Relaxed structures: Fm-3m BaF2(111) on C2/c ZrMo2O8(20-1)

3 cells of BaF2(111) on 1 of ZrMo2O8(20-1), with [11-2] along [1-12]; the film is strained by +4.2% and +0.3% in the plane and −1.7% along its normal. The learned potential PET-MAD placed the film on the substrate, for up to three pairs of terminations. DFT then relaxed up to 6 Å on each side of the interface, with the rest of the substrate held and the rest of the film rigid, and the same atoms of each slab alone.

The interface (18 Ba, 36 F, 14 Mo, 56 O and 7 Zr atoms), relaxed in r2SCAN+rVV10:
131
Lattice="7.6354 0 0 -3.5977 6.7347 0 0 0 53.76" pbc="T T F"
O 0.929 1.634 7.053
O 3.979 4.65 7.602
O 0.951 5.08 7.864
O 6.562 0.326 8.34
Mo 2.72 5.354 8.518
Mo 0.837 1.684 8.73
Zr -0.742 5.107 8.951
O -0.651 3.045 9.063
O 2.068 2.796 9.151
O -2.042 6.686 9.298
O 3.27 5.142 10.238
O 0.58 5.867 10.257
O -0.061 1.362 10.73
O 4.703 1.836 10.669
O -1.761 4.481 10.728
Mo 6.156 2.631 10.977
Zr -3.094 6.199 11.46
O 2.475 0.007 12.139
Mo 0.744 6.066 12.052
O 2.492 6.571 12.345
O -1.344 2.558 12.746
O 0.6 4.526 12.68
O 4.366 4.685 12.918
O 2.455 2.802 13.426
O 0.554 0.717 13.47
O 4.185 0.552 13.62
Mo 2.316 1.175 13.854
Zr 6.149 1.076 14.268
Mo 4.445 4.477 14.682
O 3.015 5.831 14.916
O 4.871 2.706 15.067
O -1.821 5.365 15.11
O 2.537 1.204 15.618
O -0.185 1.964 15.682
O 5.116 0.462 16.234
O 0.575 4.537 16.191
O 3.375 4.071 16.385
Mo 1.944 5.426 16.619
Zr 3.838 2.092 17.033
Mo 0.036 1.992 17.446
O 5.803 2.616 17.681
O 1.798 2.451 17.831
O -0.103 0.366 17.875
O 3.668 0.526 18.447
O 2.024 5.217 18.383
O 3.893 3.292 18.998
O -1.841 5.377 18.955
O -0.111 3.127 19.149
Mo -1.98 3.751 19.383
Zr 1.853 3.651 19.797
Mo 3.747 0.317 20.211
O 2.317 1.672 20.445
O 5.116 1.206 20.639
O 0.575 5.282 20.596
O -1.761 3.78 21.144
O 3.173 4.585 21.211
O -0.091 0.426 21.746
O 0.867 3.055 21.739
O -0.922 6.651 21.923
Mo 1.277 1.29 22.187
Zr -0.449 4.675 22.538
Mo 3.323 4.55 22.974
O 1.507 5.192 23.205
O 3.186 2.905 23.325
O -2.542 4.977 23.423
O -0.645 2.988 23.787
O 1.345 0.987 23.953
O 4.965 1.112 24.634
O -0.441 5.715 24.554
O 3.199 5.647 24.77
Mo 1.321 6.217 25.047
Zr -2.467 6.123 25.328
Mo -0.309 2.943 25.522
O 1.251 3.704 25.736
O -0.22 1.232 26.038
O -1.628 3.982 26.183
F 2.285 0.425 26.665
O 1.265 6.225 26.799
F 4.313 5.541 27.237
F 0.17 2.948 28.114
Ba 2.699 3.016 28.161
Ba 6.617 0.706 28.549
Ba -0.874 5.214 28.525
F 5.138 2.905 29.209
F 1.576 0.73 29.354
F 1.731 5.203 29.361
F 2.771 2.949 31.007
F -0.963 5.164 31.122
F 6.538 0.712 31.155
Ba 5.294 2.954 31.915
Ba 1.469 0.745 31.957
Ba 1.609 5.166 31.965
F 4 0.724 32.798
F 0.256 2.969 32.798
F 4.147 5.214 32.798
F 1.442 0.702 34.596
F 5.333 2.947 34.596
F 1.588 5.192 34.596
Ba 3.994 0.714 35.444
Ba 0.249 2.959 35.444
Ba 4.14 5.204 35.444
F 6.545 0.724 36.291
F 2.801 2.969 36.291
F -0.943 5.214 36.291
F 3.987 0.702 38.089
F 0.242 2.947 38.089
F 4.133 5.192 38.089
Ba 6.539 0.714 38.937
Ba 2.794 2.959 38.937
Ba -0.95 5.204 38.937
F 1.455 0.724 39.784
F 5.346 2.969 39.784
F 1.602 5.214 39.784
F 6.532 0.702 41.583
F 2.788 2.947 41.583
F -0.957 5.192 41.583
Ba 1.445 0.715 42.442
Ba 5.335 2.96 42.442
Ba 1.591 5.205 42.442
F 4.003 0.729 43.308
F 0.259 2.974 43.308
F 4.15 5.219 43.308
F 1.446 0.703 45.065
F 5.337 2.947 45.065
F 1.592 5.192 45.065
Ba 3.993 0.709 45.924
Ba 0.249 2.954 45.924
Ba 4.14 5.199 45.924
F 6.545 0.717 46.683
F 2.801 2.962 46.683
F -0.943 5.206 46.683

The strained slab of Fm-3m BaF2(111) alone (18 Ba and 36 F atoms), relaxed in r2SCAN+rVV10:
54
Lattice="7.6354 0 0 -3.5977 6.7347 0 0 0 32" pbc="T T F"
F 3.984 0.713 6.509
F 0.24 2.959 6.51
F 4.13 5.2 6.509
Ba 6.528 0.712 7.268
Ba 2.785 2.96 7.268
Ba -0.959 5.204 7.266
F 1.447 0.723 8.126
F 5.338 2.97 8.126
F 1.595 5.219 8.125
F 6.527 0.703 9.881
F 2.783 2.95 9.879
F -0.962 5.194 9.881
Ba 1.444 0.715 10.748
Ba 5.335 2.96 10.748
Ba 1.591 5.205 10.749
F 4 0.73 11.606
F 0.256 2.975 11.606
F 4.147 5.22 11.606
F 1.442 0.708 13.404
F 5.333 2.953 13.404
F 1.588 5.198 13.404
Ba 3.994 0.72 14.252
Ba 0.249 2.965 14.252
Ba 4.14 5.209 14.252
F 6.545 0.73 15.099
F 2.801 2.975 15.099
F -0.943 5.22 15.099
F 3.987 0.708 16.897
F 0.242 2.953 16.897
F 4.133 5.198 16.897
Ba 6.539 0.72 17.745
Ba 2.794 2.965 17.745
Ba -0.95 5.209 17.745
F 1.455 0.73 18.592
F 5.346 2.975 18.592
F 1.602 5.22 18.592
F 6.532 0.708 20.39
F 2.787 2.953 20.39
F -0.957 5.198 20.39
Ba 1.444 0.721 21.249
Ba 5.335 2.966 21.249
Ba 1.591 5.211 21.249
F 4.003 0.735 22.116
F 0.259 2.98 22.116
F 4.15 5.225 22.116
F 1.446 0.708 23.873
F 5.336 2.953 23.873
F 1.592 5.198 23.873
Ba 3.993 0.715 24.732
Ba 0.249 2.96 24.732
Ba 4.14 5.205 24.732
F 6.545 0.722 25.491
F 2.801 2.967 25.491
F -0.944 5.212 25.491
